Relaxed structures from a DFT study of an O vacancy in a stack of amorphous HfO2 between TiN(001) electrodes

They can include metastable forms and reference structures, such as a clean host or a free molecule. Learned potentials proposed many of the starting structures, and made any amorphous part.

A periodic cell (Hf53N65O105Ti65), relaxed in r2SCAN:
288
Lattice="10.79 0 0 0 10.79 0 -0.3902 -0.1193 27.2244" pbc="T T T"
Ti 4.093 3.212 0.037
N 1.162 6.934 0.032
N 0.339 0.3 0.067
Ti 2.426 0.642 0.072
N 4.493 1.151 0.054
Ti 6.566 1.653 0.078
N 8.634 1.991 0.055
Ti 10.653 2.303 0.102
Ti 8.226 4.077 0.067
Ti 1.635 4.952 0.071
Ti 5.706 5.762 0.058
N 7.794 6.155 0.06
Ti 9.858 6.545 0.091
Ti 3.249 7.337 0.058
Ti 7.346 8.145 0.076
Ti 0.762 9.015 0.106
Ti 4.894 9.879 0.094
Ti 9.091 10.762 0.122
Ti 4.488 1.152 2.138
N 6.56 1.573 2.15
N 10.713 2.389 2.141
Ti 2.013 2.786 2.07
N 4.075 3.228 2.112
Ti 6.142 3.635 2.059
N 8.218 4.061 2.136
Ti 10.303 4.475 2.08
N 1.588 4.877 2.115
Ti 3.649 5.301 2.093
N 5.726 5.717 2.107
Ti 7.797 6.142 2.15
N 9.879 6.543 2.147
N 3.243 7.372 2.12
Ti 5.329 7.793 2.14
N 7.386 8.214 2.135
Ti 9.458 8.612 2.09
Ti 2.826 9.455 2.061
Ti 6.963 10.304 2.08
Ti 0.337 0.323 2.168
N 2.413 0.727 2.154
Ti 8.638 1.982 2.158
Ti 1.166 6.945 2.151
N 0.753 9.03 2.16
N 4.896 9.868 2.152
N 9.052 10.703 2.16
Ti 10.707 2.398 4.234
N 1.996 2.81 4.224
Ti 4.064 3.236 4.215
N 6.142 3.643 4.207
Ti 8.221 4.054 4.239
N 10.297 4.472 4.225
Ti 1.592 4.883 4.216
N 3.651 5.3 4.23
Ti 5.717 5.719 4.221
N 7.809 6.135 4.243
N 1.166 6.961 4.234
Ti 3.237 7.384 4.23
N 5.321 7.793 4.224
Ti 0.753 9.045 4.249
N 2.828 9.455 4.242
Ti 4.9 9.863 4.246
N 6.976 10.284 4.246
N 0.336 0.322 4.275
Ti 2.412 0.725 4.279
N 4.483 1.156 4.257
Ti 6.565 1.556 4.268
N 8.637 1.98 4.256
Ti 9.886 6.548 4.261
Ti 7.401 8.226 4.254
N 9.468 8.623 4.252
Ti 9.049 10.693 4.284
N 4.063 3.228 6.333
Ti 6.141 3.63 6.337
N 8.221 4.048 6.334
Ti 10.311 4.474 6.344
N 5.733 5.716 6.309
Ti 7.814 6.12 6.348
Ti 1.147 6.966 6.313
N 3.245 7.381 6.315
Ti 5.343 7.804 6.307
N 7.408 8.209 6.347
Ti 0.332 0.343 6.383
N 2.399 0.76 6.37
Ti 4.47 1.183 6.393
N 6.56 1.563 6.356
Ti 8.629 1.99 6.359
N -0.087 2.402 6.386
Ti 1.978 2.811 6.363
N 1.58 4.889 6.366
Ti 3.665 5.275 6.383
N 9.887 6.542 6.358
Ti 9.487 8.615 6.396
N 0.75 9.048 6.356
Ti 2.821 9.478 6.421
N 4.903 9.877 6.356
Ti 6.976 10.278 6.402
N 9.05 10.699 6.396
Ti 3.254 7.354 8.282
Ti 2.349 0.799 8.424
Ti 6.574 1.548 8.404
Ti 4.064 3.311 8.409
N 6.138 3.638 8.388
Ti 8.214 3.989 8.389
N 10.3 4.475 8.442
Ti 5.725 5.744 8.365
Ti 9.975 6.51 8.422
N 1.183 6.982 8.42
N 5.327 7.8 8.411
Ti 7.398 8.231 8.397
Ti 0.739 9.004 8.402
Ti 4.956 9.809 8.4
N 8.596 1.968 8.534
Ti -0.104 2.468 8.52
N 1.971 2.838 8.466
Ti 1.539 4.894 8.497
N 3.651 5.347 8.54
N 7.822 6.114 8.48
N 2.848 9.432 8.539
Ti 9.04 10.713 8.47
N 0.336 0.349 8.588
N 4.462 1.186 8.553
N 9.511 8.612 8.577
N 6.976 10.246 8.593
O 8.2 4.052 10.45
O 5.743 5.765 10.431
O 10.403 2.318 10.514
O 7.65 8.141 10.482
O 0.78 9.217 10.511
O 2.465 0.585 10.631
O 6.547 1.306 10.58
O 4.077 3.363 10.62
O 1.683 5.206 10.595
Hf 7.702 5.98 10.615
O 9.85 6.486 10.601
Hf 2.86 9.265 10.641
Hf 4.462 1.436 10.701
Hf 3.775 5.359 10.723
O 4.811 10.061 10.652
O 9.02 10.659 10.683
Hf 9.73 8.507 11.128
Hf 0.331 0.595 11.152
Hf 8.337 2.222 11.22
O 3.442 7.406 11.173
Hf 6.796 9.889 11.235
Hf 0.524 5.601 12.162
O 5.738 8.475 12.537
O 8.362 9.029 12.63
O 7.22 3.033 12.728
O 7.658 6.129 12.679
O -0.076 9.958 12.74
O 1.297 1.391 12.769
O 9.586 1.573 12.806
O 4.204 1.655 12.797
O 4.215 5.443 12.837
O 10.497 7.439 12.768
O 2.603 9.29 12.83
O 6.983 0.253 12.937
O 9.997 4.321 12.953
O 1.888 4.013 13.083
Hf 4.007 7.513 13.271
O 1.827 6.616 13.551
Hf 2.799 0.472 13.73
Hf 3.797 3.627 13.71
Hf 7.776 4.472 13.846
Hf 7.234 7.786 13.803
Hf 8.99 10.664 13.804
Hf 0.371 2.85 13.932
Hf 0.884 8.556 14.021
Hf 6.079 0.739 14.72
O 5.504 7.218 14.687
O 4.44 10.27 14.689
O 2.429 2.191 14.846
O 6.208 4.701 15.037
O 7.465 9.401 15.034
O 8.005 1.19 15.124
O 4.988 2.348 15.158
O 2.946 7.896 15.169
O 10.078 9.479 15.182
O 1.812 10.185 15.195
O -0.136 1.476 15.436
O 8.926 3.823 15.359
O 0.54 4.623 15.407
O 8.176 6.528 15.354
O 3.425 4.519 15.516
Hf 2.012 5.972 15.575
O 0.321 7.107 16.115
Hf 9.701 5.443 16.442
Hf 6.182 6.185 16.355
Hf 3.78 9.413 16.433
Hf 9.002 2.231 16.614
Hf 3.515 2.596 16.605
Hf 0.373 10.563 16.608
O 6.137 10.704 16.713
Hf 7.916 9.587 17.002
O 3.335 0.651 17.118
O 4.79 7.761 17.127
O 9.278 0.329 17.32
O 7.321 2.353 17.631
O 7.665 5.256 17.609
O 10.168 3.587 17.664
O 2.234 6.318 17.669
O 1.947 9.267 17.695
O 5.027 5.224 17.829
O 7.221 7.837 17.904
O 4.916 2.556 18.034
O 2.345 3.568 18.015
O 10.092 9.049 18.002
O 0.993 1.06 18.059
Hf 0.752 7.615 18.312
O 10.03 6.252 18.358
O 4.462 9.831 18.525
Hf 5.909 0.838 18.624
Hf 6.436 3.853 18.652
O 7.512 10.426 18.878
Hf 2.612 0.032 19.033
Hf 3.3 5.19 18.951
Hf 0.645 2.835 19.076
Hf 5.35 8.042 19.079
Hf 8.278 6.5 19.4
Hf 9.508 10.332 19.636
O 9.694 1.578 19.716
O 7.817 4.49 20.031
O 6.799 2.123 20.062
O 6.366 6.551 20.115
O 3.826 6.943 20.061
O 0.683 10.147 20.144
O 4.433 1.036 20.167
O 4.822 4.149 20.189
O 8.602 8.478 20.203
O 1.122 7.088 20.292
O 1.938 1.631 20.356
O 2.14 4.278 20.474
O 10.402 3.778 20.563
O 5.893 9.25 20.672
Hf 8.529 2.786 20.825
O 3.032 9.651 20.767
Hf 3.526 2.748 21.167
O 9.23 6.251 21.235
Hf 0.317 5.431 21.427
Hf 5.477 5.514 21.704
Hf 2.669 7.697 21.779
Hf 4.706 10.425 21.841
O 9.044 10.595 21.794
Hf 1.503 0.047 21.87
Hf 7.643 9.035 21.883
O 3.319 1.072 22.479
O 8.415 2.374 22.747
O 4.055 3.996 22.669
O 1.722 6.082 22.727
O 6.561 7.249 22.694
O 6.836 4.683 22.835
O 4.114 6.496 22.782
O 4.058 8.863 22.941
O 1.543 9.109 22.879
O 0.52 1.331 22.983
O 6.415 10.362 22.968
O 10.013 4.812 23.076
Hf 8.382 6.09 23.107
O 8.935 8.096 23.107
Hf 9.449 1.035 23.59
Hf 3.066 5.248 24.259
Hf 5.133 7.638 24.378
Hf 5.934 3.612 24.912
Hf 2.328 9.249 24.944
O 8.592 10.507 24.922
O 6.128 1.616 25.047
O 1.246 4.522 24.986
O 5.131 5.608 24.992
O 3.054 7.241 25.029
O 2.129 0.444 25.121
O 10.318 2.299 25.102
Hf 1.719 2.365 25.063
O 3.594 3.299 25.073
Hf 9.905 4.348 25.1
O 9.243 6.376 25.053
O 6.961 8.29 25.135
Hf 9.219 8.452 25.106
Hf 6.439 10.451 25.103
O 7.882 3.995 25.166
O 0.353 8.904 25.217
O 4.574 9.565 25.203
N 5.757 3.58 27.047
N 1.616 2.639 27.115
N 2.446 9.275 27.126
N 9.937 4.337 27.205
N 3.257 5.18 27.175
N 4.937 7.665 27.189
N 9.054 8.519 27.215
N 6.589 10.206 27.205

A periodic cell (Hf53N65O105Ti65, net moment 0.9 μB), relaxed in r2SCAN:
288
Lattice="10.79 0 0 0 10.79 0 -0.3902 -0.1193 27.2244" pbc="T T T"
N 4.474 1.151 0.048
Ti 4.069 3.208 -0.001
Ti 1.603 4.932 0.047
Ti 5.697 5.723 0.026
N 1.139 6.933 0.028
N 9.421 8.638 0
N 0.316 0.301 0.063
Ti 2.398 0.681 0.066
Ti 6.533 1.669 0.07
N 8.614 1.983 0.061
Ti 10.66 2.297 0.09
Ti 8.153 4.063 0.057
N 7.768 6.145 0.051
Ti 9.838 6.546 0.082
Ti 3.235 7.343 0.062
Ti 7.319 8.137 0.072
Ti 0.739 9.025 0.107
Ti 4.873 9.88 0.08
Ti 9.067 10.76 0.115
N 2.393 0.727 2.141
Ti 4.468 1.146 2.127
N 6.536 1.571 2.138
N 10.692 2.386 2.129
Ti 1.988 2.792 2.079
N 4.049 3.225 2.086
Ti 6.114 3.631 2.082
N 8.192 4.055 2.127
Ti 10.283 4.469 2.081
N 1.564 4.872 2.103
Ti 3.618 5.298 2.068
N 5.701 5.711 2.091
Ti 7.774 6.135 2.142
N 9.855 6.538 2.141
Ti 1.144 6.936 2.143
N 3.222 7.365 2.117
Ti 5.308 7.788 2.133
N 7.365 8.207 2.128
Ti 9.437 8.607 2.085
Ti 2.81 9.445 2.061
N 4.875 9.864 2.143
Ti 6.938 10.299 2.073
Ti 0.315 0.324 2.164
Ti 8.615 1.98 2.151
N 0.732 9.026 2.16
N 9.031 10.699 2.155
N 4.462 1.15 4.25
Ti 10.688 2.39 4.223
N 1.975 2.805 4.218
Ti 4.044 3.229 4.204
N 6.12 3.637 4.21
Ti 8.197 4.048 4.228
N 10.276 4.465 4.221
Ti 1.573 4.876 4.204
N 3.631 5.293 4.217
Ti 5.693 5.711 4.216
N 7.787 6.127 4.237
N 1.145 6.954 4.229
Ti 3.217 7.378 4.224
N 5.299 7.787 4.218
Ti 7.38 8.218 4.245
N 9.447 8.617 4.248
Ti 0.731 9.04 4.247
N 2.808 9.448 4.241
Ti 4.879 9.858 4.247
N 6.954 10.277 4.241
N 0.316 0.317 4.271
Ti 2.393 0.72 4.266
Ti 6.541 1.55 4.257
N 8.614 1.973 4.251
Ti 9.864 6.543 4.258
Ti 9.028 10.686 4.279
N 4.042 3.219 6.326
Ti 6.12 3.622 6.326
N 8.202 4.04 6.332
Ti 10.293 4.465 6.338
N 5.712 5.708 6.303
Ti 7.795 6.112 6.346
Ti 1.128 6.957 6.311
N 3.225 7.372 6.314
Ti 5.322 7.795 6.303
N 7.388 8.2 6.344
Ti 0.312 0.332 6.379
N 2.379 0.75 6.366
Ti 4.45 1.173 6.393
N 6.54 1.554 6.351
Ti 8.609 1.98 6.357
N 10.683 2.392 6.382
Ti 1.957 2.801 6.353
N 1.56 4.88 6.363
Ti 3.643 5.267 6.38
N 9.868 6.533 6.355
Ti 9.468 8.606 6.393
N 0.73 9.039 6.354
Ti 2.799 9.468 6.419
N 4.883 9.868 6.354
Ti 6.957 10.268 6.396
N 9.03 10.689 6.394
Ti 3.232 7.344 8.286
Ti 2.327 0.785 8.425
Ti 6.554 1.539 8.404
Ti 4.045 3.296 8.402
N 6.121 3.626 8.379
Ti 8.195 3.975 8.389
N 10.282 4.462 8.438
Ti 5.709 5.735 8.359
Ti 9.957 6.501 8.422
N 1.163 6.971 8.419
N 5.309 7.79 8.407
Ti 7.382 8.222 8.398
Ti 0.719 9 8.403
Ti 4.935 9.797 8.398
N 4.441 1.175 8.55
N 8.579 1.956 8.529
Ti -0.122 2.451 8.525
N 1.952 2.826 8.459
Ti 1.522 4.881 8.498
N 3.634 5.335 8.533
N 7.805 6.103 8.477
N 2.827 9.42 8.544
Ti 9.023 10.702 8.469
N 0.315 0.335 8.574
N 9.491 8.603 8.569
N 6.957 10.236 8.589
O 5.732 5.752 10.421
O 10.385 2.292 10.517
O 8.182 4.034 10.451
O 7.634 8.13 10.48
O 0.755 9.219 10.525
O 2.438 0.575 10.636
O 6.529 1.296 10.582
O 4.064 3.345 10.603
O 1.672 5.184 10.587
Hf 7.691 5.966 10.615
O 9.835 6.477 10.598
O 4.794 10.047 10.645
Hf 4.439 1.418 10.702
Hf 3.768 5.341 10.72
Hf 2.839 9.252 10.659
O 9.001 10.643 10.7
O 3.423 7.385 11.149
Hf 0.305 0.578 11.196
Hf 8.319 2.207 11.234
Hf 9.72 8.485 11.15
Hf 6.78 9.877 11.24
Hf 0.54 5.58 12.174
O 5.711 8.464 12.532
O 8.338 9.002 12.632
O 7.641 6.111 12.677
O 1.281 1.375 12.794
O 4.171 1.637 12.785
O 9.582 1.558 12.815
O 7.226 3.023 12.75
O 4.215 5.409 12.819
O 10.498 7.408 12.776
O 2.623 9.267 12.834
O -0.102 9.921 12.797
O 6.973 0.253 12.941
O 10.002 4.317 12.97
O 1.879 3.997 13.075
Hf 3.981 7.489 13.269
O 1.866 6.602 13.54
Hf 2.784 0.435 13.736
Hf 3.787 3.594 13.702
Hf 7.194 7.77 13.795
Hf 8.962 10.646 13.795
Hf 7.787 4.47 13.86
Hf 0.381 2.849 13.958
Hf 0.839 8.468 14.117
O 5.48 7.172 14.684
O 4.429 10.288 14.718
Hf 6.094 0.727 14.755
O 2.447 2.184 14.848
O 7.375 9.392 15.011
O 6.259 4.698 15.089
O 8.04 1.154 15.171
O 5.005 2.349 15.152
O 2.959 7.893 15.182
O 1.756 10.146 15.177
O 8.191 6.542 15.346
O 9.938 9.556 15.3
O 8.964 3.849 15.369
O 0.581 4.632 15.439
O -0.091 1.521 15.489
O 3.44 4.511 15.502
Hf 2.053 5.982 15.606
O 0.32 7.171 15.85
Hf 9.742 5.504 16.4
Hf 6.216 6.206 16.38
Hf 3.788 9.415 16.453
Hf 9.036 2.269 16.638
Hf 3.544 2.608 16.617
Hf 0.405 10.599 16.637
O 6.184 -0.051 16.73
Hf 8.008 9.621 16.929
O 3.302 0.661 17.095
O 4.814 7.776 17.135
O 9.337 0.395 17.406
O 7.358 2.387 17.655
O 10.202 3.603 17.7
O 7.704 5.269 17.657
O 2.158 6.346 17.689
O 1.996 9.276 17.716
O 5.038 5.217 17.816
O 7.278 7.87 17.85
O 4.948 2.529 18.043
O 10.157 9.085 17.991
O 1.018 1.061 18.118
O 2.383 3.586 18.05
O 10.081 6.369 18.276
Hf 0.819 7.703 18.486
O 4.503 9.883 18.515
Hf 5.97 0.835 18.662
Hf 6.44 3.862 18.668
O 7.57 10.411 18.85
Hf 3.325 5.223 18.984
Hf 2.664 0.069 19.06
Hf 0.682 2.839 19.104
Hf 5.415 8.094 19.066
Hf 8.341 6.515 19.397
Hf 9.543 10.367 19.592
O 9.747 1.594 19.783
O 3.856 7.02 19.993
O 6.854 2.135 20.073
O 7.741 4.54 20.144
O 6.421 6.62 20.101
O 0.724 10.066 20.134
O 4.466 1.054 20.223
O 4.803 4.208 20.194
O 8.666 8.486 20.189
O 1.972 1.625 20.408
O 1.192 7.066 20.369
O 10.423 3.806 20.556
O 2.216 4.341 20.551
O 5.971 9.339 20.622
O 3.076 9.646 20.77
Hf 8.565 2.818 20.858
O 9.382 6.262 21.196
Hf 3.58 2.764 21.331
Hf 0.45 5.371 21.507
Hf 5.692 5.428 21.699
Hf 2.783 7.642 21.795
Hf 4.736 10.421 21.837
O 9.077 10.617 21.79
Hf 1.532 0.013 21.866
Hf 7.68 9.069 21.85
O 3.329 0.978 22.545
O 4.844 3.573 22.706
O 4.16 6.215 22.731
O 6.646 7.242 22.659
O 8.431 2.369 22.766
O 1.733 6.189 22.849
O 4.273 8.679 22.795
O 7.063 4.753 22.937
O 1.713 9.114 22.923
O 6.456 10.376 22.962
O 0.551 1.246 23.061
O 10.067 4.794 23.099
Hf 8.531 6.182 23.057
O 8.998 8.186 23.101
Hf 9.443 0.993 23.589
Hf 5.183 7.581 24.329
Hf 2.975 5.291 24.418
Hf 5.913 3.598 24.619
Hf 1.696 2.367 24.85
O 6.097 1.623 25.047
O 3.568 3.323 25.041
O 5.149 5.577 25.006
O 9.239 6.382 25.043
O 3.091 7.281 25.019
Hf 2.312 9.271 24.994
O 8.57 10.519 24.952
O 10.31 2.293 25.083
Hf 9.824 4.314 25.102
O 1.177 4.551 25.093
O 6.951 8.291 25.123
Hf 9.201 8.467 25.122
O 4.551 9.551 25.132
Hf 6.405 10.458 25.082
O 2.135 0.477 25.166
O 7.834 3.914 25.214
O 0.332 8.927 25.214
N 1.597 2.631 27.045
N 5.716 3.562 27.037
N 3.226 5.187 27.117
N 2.427 9.291 27.149
N 9.892 4.332 27.201
N 4.918 7.661 27.196
N 6.563 10.21 27.187

A periodic cell (Hf53N65O105Ti65), relaxed in r2SCAN:
288
Lattice="10.79 0 0 0 10.79 0 -0.3902 -0.1193 27.2244" pbc="T T T"
Ti 2.406 0.702 0.041
N 4.482 1.147 0.047
Ti 1.63 4.904 0.038
Ti 5.703 5.713 0.021
N 7.781 6.14 0.047
N 1.155 6.924 0.023
Ti 3.244 7.325 0.037
N 0.327 0.299 0.057
Ti 6.539 1.668 0.061
N 8.63 1.98 0.058
Ti 10.696 2.298 0.083
Ti 8.176 4.059 0.052
Ti 9.858 6.543 0.077
Ti 7.327 8.129 0.06
Ti 0.754 9.026 0.097
Ti 4.875 9.87 0.073
Ti 9.076 10.762 0.108
N 2.404 0.723 2.128
Ti 4.479 1.139 2.122
N 6.546 1.567 2.132
Ti 8.625 1.978 2.145
N 10.706 2.382 2.122
Ti 2.004 2.789 2.093
N 4.061 3.219 2.083
Ti 6.125 3.625 2.079
N 8.204 4.052 2.122
Ti 10.296 4.467 2.079
N 1.578 4.866 2.1
Ti 3.629 5.294 2.08
N 5.713 5.707 2.087
Ti 7.787 6.128 2.136
N 9.868 6.534 2.136
Ti 1.159 6.933 2.134
N 3.233 7.36 2.106
Ti 5.315 7.784 2.125
N 7.374 8.203 2.118
Ti 9.448 8.601 2.078
Ti 2.821 9.437 2.055
N 4.885 9.859 2.136
Ti 6.948 10.298 2.067
N 9.041 10.696 2.147
Ti 0.328 0.319 2.157
N 0.744 9.022 2.151
N 4.471 1.145 4.244
N 8.624 1.97 4.245
Ti 10.698 2.385 4.217
N 1.984 2.801 4.22
Ti 4.055 3.224 4.209
N 6.13 3.633 4.206
Ti 8.207 4.044 4.223
N 10.287 4.461 4.218
Ti 1.582 4.872 4.204
N 3.641 5.289 4.218
Ti 5.705 5.708 4.215
N 7.797 6.123 4.231
Ti 9.875 6.54 4.25
N 1.156 6.951 4.223
Ti 3.226 7.377 4.22
N 5.308 7.783 4.213
Ti 7.389 8.214 4.237
N 9.457 8.614 4.242
Ti 0.74 9.037 4.239
N 2.817 9.445 4.235
Ti 4.889 9.853 4.239
N 6.964 10.274 4.234
N 0.326 0.313 4.264
Ti 2.403 0.716 4.259
Ti 6.55 1.546 4.251
Ti 9.038 10.683 4.269
N 6.549 1.551 6.346
Ti 8.617 1.977 6.349
Ti 1.964 2.798 6.345
N 4.051 3.216 6.326
Ti 6.131 3.62 6.321
N 8.211 4.037 6.328
Ti 10.3 4.461 6.334
N 5.722 5.706 6.3
Ti 7.805 6.11 6.34
Ti 1.136 6.955 6.307
N 3.233 7.369 6.311
Ti 5.331 7.793 6.299
N 7.397 8.197 6.339
N 0.739 9.036 6.348
N 4.891 9.865 6.349
Ti 0.32 0.328 6.373
N 2.387 0.746 6.362
Ti 4.459 1.169 6.388
N 10.69 2.388 6.377
N 1.568 4.878 6.362
Ti 3.651 5.266 6.371
N 9.877 6.53 6.351
Ti 9.475 8.604 6.386
Ti 2.807 9.465 6.414
Ti 6.966 10.264 6.387
N 9.039 10.685 6.387
Ti 3.238 7.343 8.284
Ti 2.333 0.782 8.423
Ti 6.561 1.536 8.4
Ti 4.054 3.292 8.396
N 6.129 3.623 8.374
Ti 8.203 3.972 8.386
N 10.29 4.459 8.433
Ti 5.718 5.733 8.355
Ti 9.962 6.5 8.421
N 1.169 6.968 8.415
N 5.316 7.789 8.401
Ti 7.391 8.223 8.395
Ti 0.724 8.998 8.399
Ti 4.941 9.796 8.395
N 4.448 1.174 8.547
N 8.586 1.954 8.518
Ti -0.116 2.446 8.525
N 1.958 2.822 8.453
Ti 1.528 4.878 8.496
N 3.643 5.332 8.528
N 7.812 6.101 8.474
N 2.833 9.418 8.54
Ti 9.03 10.699 8.466
N 0.321 0.333 8.562
N 9.496 8.601 8.557
N 6.963 10.236 8.573
O 8.188 4.033 10.443
O 5.738 5.75 10.412
O 10.387 2.287 10.511
O 7.639 8.13 10.477
O 0.756 9.221 10.522
O 2.44 0.577 10.627
O 6.534 1.292 10.578
O 4.072 3.343 10.59
O 1.679 5.18 10.58
Hf 7.698 5.965 10.619
O 9.838 6.478 10.592
O 4.797 10.046 10.638
Hf 4.442 1.415 10.705
Hf 3.774 5.339 10.721
Hf 2.841 9.253 10.662
O 9.004 10.638 10.694
O 3.425 7.383 11.138
Hf 0.305 0.576 11.204
Hf 8.318 2.208 11.24
Hf 9.723 8.486 11.159
Hf 6.78 9.872 11.253
Hf 0.547 5.575 12.173
O 5.71 8.464 12.53
O 8.335 9 12.637
O 7.225 3.031 12.744
O 7.642 6.114 12.675
O 1.28 1.37 12.796
O 4.166 1.637 12.778
O 9.582 1.554 12.81
O 4.219 5.407 12.809
O 10.502 7.403 12.771
O 2.629 9.272 12.827
O -0.108 9.917 12.796
O 6.97 0.253 12.945
O 10.007 4.316 12.967
O 1.882 3.996 13.069
Hf 3.975 7.488 13.269
O 1.872 6.599 13.532
Hf 2.784 0.436 13.747
Hf 3.789 3.596 13.704
Hf 7.189 7.77 13.804
Hf 8.959 10.648 13.803
Hf 7.777 4.475 13.867
Hf 0.383 2.851 13.963
Hf 0.831 8.463 14.127
O 5.471 7.168 14.679
O 4.424 10.283 14.721
Hf 6.089 0.723 14.767
O 2.442 2.189 14.846
O 7.371 9.394 15.014
O 4.997 2.346 15.148
O 6.244 4.696 15.085
O 8.036 1.164 15.169
O 2.942 7.893 15.177
O 1.745 10.149 15.177
O 8.174 6.534 15.35
O 9.932 9.565 15.306
O 8.954 3.855 15.371
O 0.579 4.626 15.438
O -0.1 1.528 15.491
O 3.438 4.519 15.495
Hf 2.045 5.982 15.611
O 0.299 7.164 15.812
Hf 9.74 5.503 16.404
Hf 6.206 6.202 16.386
Hf 3.768 9.409 16.455
Hf 9.023 2.278 16.647
Hf 3.534 2.615 16.62
Hf 0.4 10.612 16.649
O 6.187 -0.042 16.732
Hf 8.005 9.622 16.936
O 3.304 0.666 17.085
O 4.803 7.763 17.12
O 9.329 0.407 17.415
O 7.35 2.408 17.67
O 10.191 3.62 17.695
O 7.684 5.266 17.681
O 2.127 6.363 17.684
O 1.981 9.29 17.712
O 5.019 5.209 17.815
O 7.268 7.872 17.842
O 4.933 2.533 18.048
O 2.368 3.604 18.026
O 10.135 9.092 17.992
O 1.025 1.089 18.113
O 10.065 6.39 18.271
Hf 0.806 7.727 18.508
O 4.487 9.869 18.494
Hf 5.949 0.836 18.67
Hf 6.407 3.862 18.689
O 7.553 10.408 18.856
Hf 3.309 5.234 18.975
Hf 2.678 0.103 19.06
Hf 0.677 2.864 19.111
Hf 5.404 8.1 19.056
Hf 8.331 6.515 19.408
Hf 9.518 10.374 19.599
O 9.738 1.596 19.793
O 3.821 7.05 19.956
O 6.831 2.134 20.08
O 6.401 6.63 20.088
O 0.705 10.062 20.111
O 4.445 0.994 20.189
O 4.735 4.236 20.234
O 7.674 4.549 20.195
O 8.644 8.484 20.196
O 1.957 1.645 20.416
O 1.167 7.085 20.377
O 10.371 3.826 20.539
O 2.131 4.359 20.495
O 5.943 9.327 20.636
O 3.049 9.664 20.776
Hf 8.546 2.818 20.863
O 9.369 6.258 21.204
Hf 3.42 2.879 21.49
Hf 0.455 5.36 21.519
Hf 5.722 5.423 21.69
Hf 1.497 0.007 21.837
Hf 2.776 7.663 21.777
Hf 4.716 10.461 21.819
O 9.075 10.614 21.798
Hf 7.654 9.065 21.855
O 3.288 1.014 22.565
O 4.171 6.246 22.68
O 6.649 7.243 22.651
O 8.411 2.363 22.77
O 4.826 3.64 22.765
O 1.727 6.235 22.828
O 4.241 8.716 22.813
O 1.681 9.132 22.917
O 0.538 1.256 23.041
O 7.074 4.755 22.965
O 6.442 10.392 22.957
O 10.062 4.791 23.105
Hf 8.536 6.185 23.065
O 8.99 8.193 23.105
Hf 9.432 0.997 23.593
Hf 3.008 5.187 24.263
Hf 5.151 7.573 24.324
Hf 5.944 3.606 24.632
Hf 1.723 2.361 24.662
O 5.139 5.563 24.994
O 9.26 6.384 25.049
O 3.086 7.258 24.994
Hf 2.322 9.26 24.96
O 8.569 10.517 24.956
O 6.116 1.619 25.053
O 10.341 2.293 25.066
O 3.584 3.281 25.074
Hf 9.866 4.314 25.1
O 1.216 4.52 25.087
O 6.942 8.284 25.12
Hf 9.208 8.468 25.116
O 4.549 9.55 25.144
Hf 6.402 10.451 25.072
O 2.133 0.483 25.16
O 7.869 3.908 25.223
O 0.339 8.926 25.215
N 5.732 3.558 27.036
N 1.608 2.632 27.07
N 2.434 9.289 27.131
Ti 3.668 3.083 27.202
N 9.911 4.33 27.202
N 3.248 5.173 27.17
N 4.925 7.652 27.19
N 9.042 8.515 27.219
N 6.57 10.207 27.182
